Relaxed structures: amorphous Ge18Ga5Te77

A learned potential made each cell by melting and quenching, and DFT then relaxed it at 0 K.

A cell of the glass, with its volume free (Ga4Ge18Te76), relaxed in r2SCAN+rVV10:
98
Lattice="14.9794 0 0 0 14.9794 0 0 0 14.9794" pbc="T T T"
Ge 5.605 5.193 0.008
Te 14.615 5.244 0.127
Te 3.371 6.95 0.177
Te 9.131 14.425 0.494
Te 0.244 10.006 0.565
Te 8.064 3.536 0.71
Te 4.844 1.043 0.878
Te 3.622 9.976 1.312
Te 6.455 9.992 1.293
Te 12.627 14.576 1.274
Te 10.42 1.796 1.358
Te 6.004 13.556 1.357
Ge 14.415 1.464 1.59
Te 11.234 10.763 1.574
Ge 1.671 5.743 1.771
Te 0.335 12.651 1.837
Te 13.276 9.038 2.276
Te 8.568 7.271 2.399
Te 3.29 12.477 2.701
Te 13.754 3.646 2.812
Te 10.768 5.57 2.781
Te 2.542 3.573 3.062
Te 1.188 0.398 3.188
Te 5.389 3.917 3.255
Te 0.501 7.087 3.717
Te 4.761 7.584 3.662
Te 7.871 0.532 4.05
Te 8.648 11.54 4.102
Te 11.447 12.036 4.384
Ga 8.943 8.903 4.472
Te 14.736 11.941 4.618
Te 5.568 11.959 4.701
Te 12.034 0.38 4.954
Ge 5.863 1.922 5.022
Ga 12.681 2.85 5.148
Te 10.354 4.161 5.215
Ga 14.486 14.564 5.177
Te 6.271 5.874 5.334
Ge 2.589 7.253 5.281
Te 11.2 8.158 5.503
Ge 5.088 9.567 5.523
Te 3.61 0.839 5.638
Te 8.308 14.131 6.409
Te 2.683 9.564 6.512
Te 7.24 8.535 6.634
Ga 11.608 10.494 6.557
Te 2.923 5.263 6.968
Te 6.791 3.19 7.144
Te 14.185 3.037 7.287
Te 14.082 10.531 7.442
Ge 4.862 14.195 7.445
Te 0.517 0.498 7.464
Te 13.642 6.223 7.861
Ge 8.379 1.26 7.991
Te 2.52 12.909 8.019
Te 10.844 2.115 8.197
Te 9.911 6.165 8.154
Te 9.698 11.089 8.301
Ge 1.092 5.894 8.729
Te 12.561 14.028 9.288
Te 4.722 1.393 9.375
Te 5.39 6.132 9.37
Te 13.162 8.525 9.409
Ge 10.283 4.143 9.783
Te 5.614 9.556 9.868
Te 1.704 8.059 10.043
Te 1.621 3.76 10.146
Te 7.235 0.418 10.256
Ge 11.045 12.117 10.251
Te 5.905 12.286 10.265
Te 14.698 12.361 10.273
Te 9.456 7.643 10.491
Ge 3.329 12.872 10.503
Ge 7.375 6.212 11.096
Ge 3.577 6.622 11.224
Te 12.525 4.27 11.259
Te 8.162 3.709 11.37
Te 3.324 0.309 11.576
Ge 12.754 6.915 11.783
Te 9.171 13.079 11.781
Te 12.71 10.703 11.868
Te 14.233 14.554 12.042
Te 2.082 11.249 12.091
Te 4.67 8.852 12.394
Ge 2.288 4.818 12.547
Te 0.366 6.888 12.813
Te 5.069 3.536 12.963
Te 6.958 7.168 13.533
Te 5.675 13.011 13.582
Te 11.305 14.049 13.557
Te 11.477 3.062 13.746
Ge 9.456 4.888 13.701
Te 10.644 9.616 13.808
Te 7.648 11.045 13.833
Te 1.357 14.255 13.937
Ge 6.833 1.637 14.106
Te 11.788 7.125 14.293
Te 0.717 2.08 14.371

A cell of the glass, with its volume free (Ga6Ge18Te78), relaxed in r2SCAN+rVV10:
102
Lattice="15.2854 0 0 0 15.2854 0 0 0 15.2854" pbc="T T T"
Ge 8.646 4.935 0.086
Te 6.178 8.997 0.062
Te 1.067 1.456 0.157
Te 5.063 1.026 0.263
Te 13.094 4.368 0.278
Te 14.573 8.948 0.314
Ge 13.268 11.343 0.444
Te 2.613 11.429 0.607
Te 8.942 0.193 1.445
Te 9.661 6.924 1.46
Ge 4.938 10.794 1.541
Te 6.642 12.868 1.646
Ge 11.476 0.728 1.653
Te 10.982 10.633 1.663
Te 14.493 13.309 1.747
Ga 1.489 9.397 1.785
Te 6.957 4.018 1.988
Te 2.908 7.271 2.152
Te 0.694 3.582 2.397
Te 13.064 7.844 2.532
Ga 5.042 14.879 2.467
Te 11.833 3.173 2.593
Te 3.346 2.749 3.104
Ga 7.964 1.81 3.168
Te 8.226 9.703 3.187
Te 12.284 14.033 3.201
Te 2.525 14.25 3.151
Ge 8.367 5.763 3.4
Te 0.431 10.537 3.941
Te 14.912 6.643 4.132
Te 5.01 10.669 4.189
Te 14.967 1.685 4.287
Te 5.915 0.953 4.501
Ge 2.708 11.901 4.469
Te 6.696 7.347 4.582
Ga 2.14 1.042 4.816
Te 9.974 2.058 4.852
Te 8.945 13.475 5.15
Te 2.949 5.062 5.194
Ge 9.233 10.874 5.276
Te 9.236 4.606 5.624
Te 5.674 4.814 5.644
Ge 0.527 8.577 5.728
Te 11.077 7.619 5.771
Te 11.741 10.314 5.771
Te 15.093 13.934 5.873
Te 2.868 7.662 6.511
Te 2.193 12.516 6.951
Te 3.017 1.746 7.182
Te 7.859 10.126 7.352
Te 13.579 5.519 7.541
Te 12.723 1.189 7.577
Ga 9.407 8.047 7.805
Te 14.715 9.522 7.851
Te 8.386 13.442 7.913
Te 4.222 10.463 8.092
Te 4.482 14.953 8.239
Ge 14.222 14.406 8.261
Te 8.541 0.868 8.454
Te 15.263 3.505 8.509
Te 5.395 6.367 8.46
Te 8.115 6.017 8.93
Ge 0.864 7.392 8.949
Te 12.505 12.626 9.115
Te 11.286 8.846 9.59
Te 10.986 1.33 9.749
Ge 12.52 6.513 9.748
Ge 2.633 9.091 9.818
Te 2.145 4.645 9.889
Te 0.55 0.058 10.068
Te 5.43 11.839 10.228
Te 2.486 13.216 10.234
Te 5.546 1.28 10.289
Te 4.663 7.732 10.948
Te 9.428 11.426 10.99
Te 7.172 9.584 11.088
Te 10.799 5.234 11.179
Te 14.491 7.256 11.317
Te 12.06 14.133 11.341
Ge 9.58 7.695 11.421
Te 1.636 10.762 11.632
Te 14.118 2.795 11.809
Te 3.326 1.655 11.883
Ga 0.416 4.912 11.866
Ge 3.061 14.416 12.602
Te 8.011 2.165 12.834
Te 8.275 14.724 12.891
Te 13.169 11.697 13.018
Ge 10.672 10.789 13.168
Te 4.821 12.58 13.329
Te 7.233 5.926 13.413
Te 1.946 8.064 13.483
Te 10.956 8.276 13.681
Te 0.835 14.284 13.899
Te 4.633 5.15 14.103
Te 10.231 3.197 14.287
Te 1.343 5.396 14.294
Ge 14.08 2.281 14.37
Te 12.395 0.283 14.53
Ge 6.325 14.263 14.606
Ge 4.034 7.508 15.104
Te 9.761 12.272 15.102

A cell of the glass, with its volume free (Ga4Ge18Te76), relaxed in r2SCAN+rVV10:
98
Lattice="15.0513 0 0 0 15.0513 0 0 0 15.0513" pbc="T T T"
Te 13.837 9.147 0.109
Te 8.812 12.838 0.053
Te 7.597 10.352 0.228
Te 0.295 0.066 0.253
Te 8.026 3.857 0.316
Te 3.707 9.106 0.273
Te 0.543 4.351 0.764
Te 0.37 11.173 0.923
Ge 5.191 11.17 0.95
Ge 11.338 12.36 1.008
Te 11.891 1.91 1.131
Te 11.753 6.072 1.414
Te 5.21 0.876 1.472
Te 4.283 5.362 1.476
Ge 14.475 1.96 1.864
Ge 4.698 7.811 2.342
Te 10.555 10.15 2.426
Ge 11.096 3.903 2.679
Te 7.261 7.912 2.883
Te 8.552 3.673 2.986
Te 11.238 14.383 3.101
Te 8.485 14.6 3.212
Te 14.156 12.15 3.258
Te 14.27 7.751 3.423
Te 5.342 11.542 3.526
Ge 12.803 9.939 3.746
Te 2.745 12.576 3.733
Te 4.952 4.071 3.887
Te 3.457 1.391 4.213
Te 14.225 0.919 4.276
Ge 3.58 7.829 4.608
Te 0.697 4.701 4.846
Te 1.23 9.129 4.82
Te 8.739 11.669 4.803
Te 12.187 3.624 4.996
Te 6.532 6.437 5.097
Ge 1.256 2.204 5.277
Ge 3.133 5.464 5.304
Te 11.027 6.156 5.499
Ge 11.41 12.918 5.516
Ge 8.322 0.232 5.774
Te 7.152 2.529 6.285
Te 2.778 13.409 6.321
Te 9.562 9.451 6.375
Te 12.212 10.134 6.394
Te 6.836 13.208 6.498
Te 4.503 9.281 6.627
Te 13.9 13.971 6.835
Te 10.529 14.851 7.068
Te 4.247 5.033 7.614
Te 0.831 7.457 7.65
Te 5.271 0.96 7.77
Te 1.123 1.975 7.944
Te 9.98 5.341 7.921
Te 13.448 1.886 8.006
Te 1.87 11.307 7.998
Ge 3.401 7.477 8.22
Te 12.769 4.801 8.729
Te 8.174 12.24 9.008
Ge 14.997 12.86 8.955
Te 7.394 7.753 9.256
Ge 5.61 11.417 9.272
Te 9.191 2.053 9.478
Te 0.733 5.386 9.634
Te 11.726 8.043 9.618
Ge 6.554 1.822 9.921
Te 4.281 13.79 9.853
Te 12.664 12.131 10.162
Ga 9.369 8.544 10.699
Te 5.646 4.101 10.789
Te 3.516 7.675 10.813
Te 0.572 14.511 10.911
Te 3.291 2.662 11.115
Te 9.656 14.858 11.083
Ga 11.94 4.274 11.219
Ge 12.928 9.711 11.204
Ga 5.976 8.364 11.334
Te 0.42 9.333 11.342
Te 9.342 4.545 11.449
Te 9.146 11.007 11.532
Te 6.033 14.966 11.638
Te 12.777 1.856 11.926
Ge 0.287 6.742 11.867
Te 0.362 3.047 11.996
Te 5.987 10.996 11.962
Te 13.804 13.134 12.574
Te 12.886 6.248 12.792
Te 3.251 11.386 12.818
Te 9.369 7.023 12.998
Te 10.402 0.965 13.422
Te 6.649 7.056 13.521
Te 11.836 10.296 13.546
Te 3.901 1.951 13.868
Te 1.867 6.223 13.854
Ga 1.364 2.225 14.289
Te 4.218 13.259 14.718
Ge 13.017 4.357 14.811
Te 7.509 1.196 14.855

A cell of the glass, with its volume free (Ga6Ge18Te78), relaxed in r2SCAN+rVV10:
102
Lattice="15.232 0 0 0 15.232 0 0 0 15.232" pbc="T T T"
Ge 6.537 2.072 0.046
Te 10.49 10.061 0.234
Te 11.608 5.919 0.288
Ge 9.412 12.464 0.631
Ga 1.423 2.858 0.719
Te 1.194 0.273 0.776
Te 6.834 6.453 0.887
Te 5.918 10.381 1.224
Te 4.72 0.543 1.612
Te 8.603 3.487 1.745
Te 2.483 6.302 1.777
Te 13.46 8.024 1.818
Te 12.248 0.902 1.922
Te 13.638 12.051 1.875
Te 14.776 3.953 2.111
Te 3.462 3.607 2.289
Ge 11.87 10.13 2.619
Te 8.995 0.917 2.722
Te 4.781 7.541 2.737
Te 2.388 12.218 2.753
Ge 12.153 13.776 3.101
Te 9.704 12.845 3.216
Te 9.985 5.265 3.481
Te 1.108 9.492 3.85
Te 0.443 13.76 4.148
Te 1.251 3.047 4.172
Te 7.625 8.32 4.158
Te 6.348 12.434 4.199
Te 6.69 1.175 4.317
Te 0.174 6.853 4.833
Ga 3.901 11.742 4.832
Te 11.325 8.003 5.233
Te 4.725 5.297 5.285
Te 2.192 0.204 5.478
Te 12.586 4.052 5.514
Te 3.47 9.23 5.454
Ga 7.541 10.525 5.592
Te 12.852 14.123 5.62
Te 8.685 4.709 5.932
Ge 7.499 14.354 5.932
Ge 6.877 6.631 6.018
Te 10.607 0.412 6.294
Ga 13.703 8.139 6.341
Te 4.807 2.889 6.724
Te 14.376 10.653 6.692
Te 9.923 10.772 6.676
Te 3.259 13.156 6.948
Te 1.693 5.732 7.008
Ge 11.195 5.856 7.012
Te 5.856 10.353 7.574
Te 13.672 2.779 7.675
Ge 6.672 7.969 8.138
Te 5.872 14.888 8.057
Ge 1.589 11.134 8.294
Ge 14.875 4.952 8.42
Ge 10.07 14.622 8.631
Te 13.204 6.96 8.658
Te 8.842 12.322 8.696
Te 15.215 13.346 8.686
Te 8.121 1.144 8.941
Te 3.081 3.642 8.983
Te 6.801 4.471 9.058
Te 9.102 8.087 9.137
Te 12.814 10.519 9.137
Te 1.317 0.498 9.199
Te 4.376 7.44 9.362
Te 10.594 4.025 9.495
Ge 8.713 5.734 10.265
Te 12.036 15.125 10.268
Ga 13.235 12.78 10.459
Te 0.429 4.447 10.822
Ge 4.793 5.033 10.773
Te 4.767 1.779 11.112
Te 4.026 13.086 11.089
Te 0.882 7.414 11.158
Te 1.667 10.283 11.25
Ge 4.06 9.229 11.404
Te 5.938 11.039 11.51
Te 12.404 4.299 11.694
Te 0.436 0.678 11.809
Te 11.884 8.319 12.109
Te 9.924 12.283 12.2
Te 8.551 2.957 12.741
Ge 2.74 1.466 12.771
Te 8.088 5.917 12.8
Te 7.893 8.887 12.763
Te 14.004 12.081 12.905
Te 6.157 0.339 13.138
Ga 14.275 7.7 13.073
Ge 11.802 10.698 13.135
Te 3.787 7.762 13.552
Te 2.914 12.792 13.598
Te 2.232 3.884 13.654
Te 10.92 3.335 14.016
Te 10.502 14.138 14.167
Te 14.003 5.276 14.273
Ge 3.722 15.147 14.45
Ge 6.085 8.498 14.585
Te 5.006 4.368 14.817
Te 13.831 0.194 14.991
Te 15.108 9.144 15.102
Te 6.945 12.548 15.104

A cell of the glass, with its volume free (Ga4Ge18Te76), relaxed in r2SCAN+rVV10:
98
Lattice="15.0239 0 0 0 15.0239 0 0 0 15.0239" pbc="T T T"
Te 1.043 1.712 0.176
Te 8.354 11.175 0.154
Te 4.671 13.309 0.18
Te 7.425 8.581 0.396
Te 1.197 13.393 0.65
Te 6.59 5.531 0.932
Te 13.604 12.492 1.063
Te 5.695 1.599 1.227
Ge 8.088 0.403 1.278
Te 2.87 10.414 1.251
Te 2.747 7.661 1.469
Ge 6.487 12.175 1.714
Te 11.426 5.724 1.933
Te 14.088 6.598 1.924
Te 9.961 2.025 2.022
Te 11.152 9.375 2.15
Te 13.607 0.576 2.264
Ge 8.623 8.393 2.728
Te 4.427 4.27 2.869
Te 14.162 3.247 2.987
Te 11.127 12.07 3.121
Te 4.332 0.295 3.315
Te 8.253 5.836 3.299
Te 7.864 13.775 3.259
Te 5.397 10.453 3.353
Ge 13.018 8.177 3.671
Te 4.166 6.876 3.779
Te 11.395 0.237 3.9
Te 11.949 4.28 4.34
Te 14.817 9.975 4.445
Te 0.601 14.027 4.51
Te 2.394 2.955 4.579
Te 7.892 10.107 4.573
Te 7.925 2.245 5.236
Ga 12.675 11.451 5.216
Te 2.519 12.047 5.214
Ge 5.657 0.914 5.49
Ge 11.859 7.689 5.821
Te 9.702 6.31 5.952
Te 0.789 4.77 6.211
Te 14.081 2.572 6.346
Te 13.514 13.655 6.344
Ge 4.545 9.547 6.472
Te 5.872 13.638 6.65
Te 11.141 10.015 6.757
Te 4.091 2.549 6.944
Te 5.484 5.274 6.881
Te 2.568 7.703 7.037
Ga 0.221 8.99 6.975
Te 9.768 0.093 7.219
Te 6.67 8.008 7.427
Ge 7.494 3.559 7.5
Te 13.674 6.923 7.539
Ge 2.243 12.126 7.806
Te 2.147 14.71 8.348
Ga 7.455 14.753 8.448
Te 9.866 4.216 8.462
Te 11.048 13.043 8.608
Te 0.193 10.857 8.787
Te 4.424 10.987 8.777
Ge 8.686 11.647 8.767
Te 13.229 2.061 8.977
Te 6.232 1.974 9.182
Ge 5.822 7.674 9.884
Te 3.071 8.018 10.001
Te 2.303 5.264 10.136
Te 4.073 14.499 10.325
Te 9.307 9.527 10.361
Te 9.726 2.257 10.507
Te 12.818 9.271 10.48
Te 7.666 13.31 10.602
Te 0.453 1.772 10.67
Te 12.956 5.094 10.728
Te 6.425 5.288 10.742
Te 6.788 9.461 11.529
Te 14.216 13.451 11.698
Ge 4.148 5.387 12.002
Ga 10.939 3.868 12.112
Ge 13.04 7.284 12.212
Te 2.651 11.216 12.219
Ge 14.317 3.435 12.434
Ge 13.231 11.097 12.391
Te 2.801 0.498 12.664
Te 10.731 11.699 12.792
Te 9.287 5.838 12.866
Te 0.435 7.668 13.027
Te 3.909 7.782 12.975
Ge 1.408 13.306 13.04
Te 6.826 2.598 13.241
Te 4.188 3.583 13.816
Te 8.542 14.78 13.779
Te 12.349 2.647 13.93
Te 11.153 7.564 14.019
Ge 4.536 10.837 14.082
Te 1.004 4.381 14.216
Te 11.222 13.969 14.358
Te 14.3 9.875 14.488
Ge 8.518 3.978 14.903

A cell of the glass, with its volume free (Ga6Ge18Te78), relaxed in r2SCAN+rVV10:
102
Lattice="15.2582 0 0 0 15.2582 0 0 0 15.2582" pbc="T T T"
Te 2.077 12.567 0.269
Te 7.104 13.176 0.482
Ge 15.127 13.932 0.513
Te 9.996 10.4 0.626
Ge 10.215 5.386 0.695
Te 9.028 0 0.761
Te 3.16 1.196 0.874
Ge 1.854 6.788 0.903
Te 12.241 6.855 1.363
Te 0.454 1.126 1.504
Te 3.521 4.949 1.648
Te 10.634 3.005 1.815
Te 7.912 6.027 1.768
Te 5.5 9.245 1.859
Te 6.322 2.302 2.043
Te 13.161 13.313 2.126
Te 1.132 10.408 2.71
Te 0.238 7.489 2.838
Ge 8.338 3.735 2.965
Ge 6.68 12.667 3.064
Ga 3.644 10.355 3.225
Te 15.038 4.73 3.452
Te 4.144 12.929 3.748
Te 7.357 10.278 3.84
Te 10.688 0.543 4.159
Te 14.878 13.679 4.258
Te 5.687 0.86 4.358
Te 11.566 9.751 4.418
Te 10.801 12.579 4.49
Te 7.872 14.338 4.7
Te 3.568 6.554 4.792
Te 2.518 2.408 4.857
Te 11.738 5.578 4.984
Ge 15.056 10.992 5.042
Te 13.113 1.106 5.327
Ge 1.618 4.832 5.308
Te 8.025 3.425 5.514
Te 7.908 7.486 5.745
Te 4.335 10.565 5.799
Ge 9.463 5.465 6.224
Te 14.878 8.157 6.241
Ga 4.46 2.004 6.617
Te 12.547 3.471 6.706
Te 1.863 11.664 6.71
Te 0.904 0.661 6.757
Ge 12.583 9.358 6.784
Ga 10.969 12.634 7.142
Te 3.675 7.888 7.286
Te 8.551 11.345 7.605
Te 4.201 14.888 7.612
Te 0.78 5.076 7.774
Ga 8.772 8.683 7.888
Te 13.242 11.6 7.916
Te 10.546 15.003 8.128
Te 5.367 3.872 8.152
Ge 1.324 9.166 8.155
Te 6.844 15.075 8.382
Ge 0.807 2.559 8.575
Te 11.225 8.103 8.604
Te 9.84 5.214 8.879
Te 14.58 14.659 8.991
Te 4.593 11.163 9.4
Te 13.65 2.01 9.482
Ge 6.619 2.104 9.632
Te 9.137 2.713 9.896
Te 7.401 7.708 9.919
Te 8.538 11.699 10.343
Te 14.819 7.863 10.358
Te 2.483 1.81 10.484
Te 13.915 5.201 10.693
Ge 6.579 10.021 10.652
Te 1.798 13.682 10.713
Te 11.165 14.566 10.814
Te 3.098 4.845 10.944
Te 0.687 11.1 11.096
Te 3.455 7.66 11.34
Te 4.493 12.934 11.543
Te 8.499 15.012 11.739
Te 11.691 11.005 11.934
Te 5.697 1.403 12.111
Ge 0.751 4.608 12.176
Te 11.414 8.272 12.518
Ge 1.092 8.478 12.618
Te 0.502 2.111 12.775
Ga 14.088 11.46 12.954
Te 11.35 2.851 13.092
Te 6.147 10.278 13.224
Te 10.064 5.306 13.303
Te 14.159 14.085 13.322
Ge 9.037 1.47 13.683
Ga 4.597 7.066 13.678
Te 7.012 3.19 13.777
Ge 9.822 12.069 13.784
Te 7.09 7.75 13.9
Te 2.949 14.713 13.985
Te 3.824 4.585 14.093
Te 0.132 6.237 14.132
Te 11.448 14.226 14.578
Te 13.746 2.414 14.995
Ge 11.904 8.897 15.013
Te 3.153 8.809 15.126
Te 14.296 9.965 15.063
